Crystal record: CaRe2O8 (P-3m1)

CaRe2O8 was built from MgMn2O8 (P-3m1; itself a constructed crystal) by replacing Mg by Ca, then replacing Mn by Re.

Structure relaxed by r2SCAN+D3(BJ) in our DFT code. Also run on that structure: the hybrid DD-RSH-CAM (our DFT code). Relaxed separately: rVV10 (our DFT code).

Computing times, on virtual CPUs of a shared AMD EPYC server
Method | k-points | One run
r2SCAN+D3(BJ) (our DFT code) | 5×5×5 | 26 s on 1 CPU
r2SCAN+D3(BJ) (VASP) | 5×5×5 | not given
rVV10 (our DFT code) | 5×5×5 | 18 s on 1 CPU
r2SCAN+rVV10 (our DFT code) | 5×5×5 | 16 s on 1 CPU
DD-RSH-CAM (our DFT code) | 3×3×3 | 77 s on 1 CPU
One run is the wall time to compute the 11-atom cell from scratch, at fixed geometry with those k-points, plus any analysis of its bands, orbitals and charges, which differs between methods. One run of DD-RSH-CAM (our DFT code) leaves out the run for its permittivity.

Spin-orbit coupling is left out of the properties listed below, though the crystal holds Re. DD-RSH-CAM is a range-separated dielectric-dependent hybrid on PBE, with full exact exchange at short range and a share 1/ε∞ at long range. Its range is here the published mean, and isn't fitted. By the cell's electronic permittivity in r2SCAN, 1/ε∞ is 35.1%.

Trigonal, P-3m1 (No. 164), with a = 6.327 Å, c = 5.004 Å
O 2d (2/3, 1/3, 0.316), 6i (0.1828, 0.3656, 0.237)
Ca 1a (0, 0, 0)
Re 2d (1/3, 2/3, 0.342)

Property | Method and value
Band gap (eV) | r2SCAN+D3(BJ) gives 4.43, DD-RSH-CAM gives 7.77, rVV10 gives 3.83
Formation energy (eV/atom) | r2SCAN+D3(BJ) gives −2.168, rVV10 gives −2.187
Volume per atom (Å³) | r2SCAN+D3(BJ) gives 15.77, rVV10 gives 16.00
Bulk modulus (GPa) | rVV10 gives 25
Harmonic-mean electron mass (m_e) | r2SCAN+D3(BJ) gives 1.843, rVV10 gives 1.896
Harmonic-mean hole mass (m_e) | r2SCAN+D3(BJ) gives 3.29, rVV10 gives 3.15

In r2SCAN+D3(BJ) the gap is indirect; the valence edge is mainly O p; the conduction edge is mainly Re d and O p. LDA in the program VASP disagrees on the volume per atom, giving 14.50 Å³. The hybrid HSE06+D3 in the program VASP has no result, as it failed a test of convergence.

At 0 K, r2SCAN+D3(BJ) finds no imaginary vibration at the zone centre, though local-orbital LDA+U in the program SIESTA finds a vibration that is very soft or unstable.